Relaxed structures: P63/mmc BaAgP(10-12) on P21/c As2Se3(010)

1 cell of BaAgP(10-12) on 1 of As2Se3(010), with [1-210] along [100]; the film is strained by +2.9% and −4.0% in the plane and +0.6% along its normal. The learned potential PET-MAD placed the film on the substrate, for up to three pairs of terminations. DFT then relaxed up to 6 Å on each side of the interface, with the rest of the substrate held and the rest of the film rigid, and the same atoms of each slab alone.

The interface (16 Ag, 20 As, 16 Ba, 16 P and 30 Se atoms), relaxed in r2SCAN+rVV10:
98
Lattice="4.3063 0 0 -0.1093 12.1222 0 0 0 60.48" pbc="T T F"
Se 2.314 10.37 7.017
Se 2.379 4.961 7.173
As 3.853 12.05 7.867
As 3.94 3.297 8.009
Se 0.331 7.639 8.066
Se 2.532 1.573 9.006
As 1.745 9.346 9.1
As 1.745 6.024 9.219
Se 0.171 11.004 9.925
Se 0.216 4.325 10.101
Se 4.123 7.921 12.001
Se 4.177 1.185 12.286
As 2.615 6.195 12.849
As 2.608 2.859 13.067
Se 1.805 10.65 13.114
Se 4.013 4.589 14.074
As 0.4 8.92 14.12
As 0.517 0.134 14.339
Se 1.97 7.246 14.901
Se 2.025 1.86 15.186
Se 2.172 10.262 16.992
Se 2.227 4.877 17.277
As 3.68 11.988 17.84
As 3.797 3.203 18.058
Se 0.184 7.533 18.105
Se 2.391 1.472 19.065
As 1.589 9.264 19.111
As 1.582 5.927 19.33
Se 0.02 10.938 19.892
Se 0.074 4.201 20.177
Se 4.123 7.921 21.983
Se 4.177 1.185 22.268
As 2.615 6.195 22.831
As 2.608 2.859 23.049
Se 1.805 10.65 23.096
Se 4.013 4.589 24.056
As 0.4 8.92 24.102
As 0.517 0.134 24.321
Se 1.97 7.246 24.883
Se 2.025 1.86 25.168
Se 1.764 10.07 27.073
Se 1.903 4.96 27.486
As 3.363 11.622 27.611
As 3.396 3.06 27.806
Se 2.037 1.308 28.78
Se 4.083 7.352 29.22
As 1.341 5.544 29.744
Se 3.883 11.077 30.042
Se 4.183 3.598 30.07
As 1.214 9.29 30.127
Ba 1.138 0.935 32.377
Ag 3.116 3.752 32.399
Ba 3.226 6.929 32.484
P 1.037 9.295 32.47
Ag 3.177 10.454 33.082
P 1.005 4.252 33.398
P 3.25 0.133 34.891
Ag 1.042 6.151 35.094
Ba 1.014 9.586 35.607
Ba 3.204 3.494 35.67
Ag 1.088 0.931 35.959
P 3.19 7.013 36.062
P 1.071 2.591 38.018
Ag 3.167 8.671 38.029
Ba 3.248 0.018 38.519
Ba 1.04 6.081 38.518
Ag 3.219 3.492 39.009
P 1.009 9.569 39.022
P 3.201 5.223 40.956
Ag 0.99 11.303 40.968
Ba 1.071 2.65 41.457
Ba 3.17 8.713 41.457
Ag 1.042 6.124 41.947
P 3.247 0.079 41.96
Ag 3.229 1.813 43.906
P 1.024 7.855 43.894
Ba 3.2 5.282 44.395
Ba 0.993 11.345 44.395
P 1.071 2.71 44.898
Ag 3.171 8.755 44.885
Ag 1.052 4.445 46.844
P 3.153 10.487 46.832
Ba 3.232 1.854 47.333
Ba 1.023 7.914 47.333
P 3.2 5.342 47.836
Ag 0.994 11.387 47.823
P 1.091 1.016 49.786
Ag 3.188 7.008 49.779
Ba 1.055 4.417 50.215
Ba 3.154 10.515 50.256
Ag 3.243 1.806 50.846
P 1.03 7.823 50.848
P 3.219 3.675 52.732
Ag 1.01 9.706 52.771
Ba 3.179 7.243 53.137
Ba 1.109 0.856 53.409
Ag 1.066 4.289 53.476
P 3.161 10.692 53.452

The strained slab of P63/mmc BaAgP(10-12) alone (16 Ag, 16 Ba and 16 P atoms), relaxed in r2SCAN+rVV10:
48
Lattice="4.3063 0 0 -0.1093 12.1222 0 0 0 34.56" pbc="T T F"
Ag 3.199 3.778 6.657
Ba 3.149 7.156 6.767
P 0.99 9.412 6.757
Ba 1.083 0.75 7.083
P 1.044 4.225 7.482
Ag 3.142 10.398 7.469
Ag 1.019 6.138 9.326
P 3.232 0.124 9.37
Ba 0.994 9.556 9.937
Ba 3.204 3.534 9.976
Ag 1.074 0.943 10.42
P 3.169 6.91 10.412
P 1.058 2.6 12.367
Ag 3.154 8.681 12.379
Ba 3.235 0.028 12.868
Ba 1.027 6.09 12.868
Ag 3.206 3.501 13.358
P 0.996 9.578 13.371
P 3.188 5.232 15.305
Ag 0.977 11.312 15.317
Ba 1.058 2.66 15.806
Ba 3.157 8.722 15.806
P 3.234 0.088 16.309
Ag 1.029 6.133 16.297
P 1.011 7.864 18.243
Ag 3.215 1.822 18.255
Ba 3.187 5.292 18.744
Ba 0.98 11.354 18.744
P 1.057 2.72 19.248
Ag 3.158 8.765 19.235
Ag 1.039 4.454 21.193
P 3.14 10.496 21.181
Ba 3.218 1.864 21.682
Ba 1.01 7.923 21.682
P 3.187 5.352 22.186
Ag 0.981 11.397 22.173
P 1.078 1.026 24.135
Ag 3.175 7.018 24.128
Ba 1.042 4.426 24.565
Ba 3.141 10.524 24.605
Ag 3.23 1.815 25.195
P 1.017 7.832 25.197
P 3.206 3.685 27.082
Ag 0.997 9.716 27.121
Ba 3.166 7.252 27.486
Ba 1.096 0.865 27.758
Ag 1.053 4.298 27.825
P 3.148 10.702 27.801
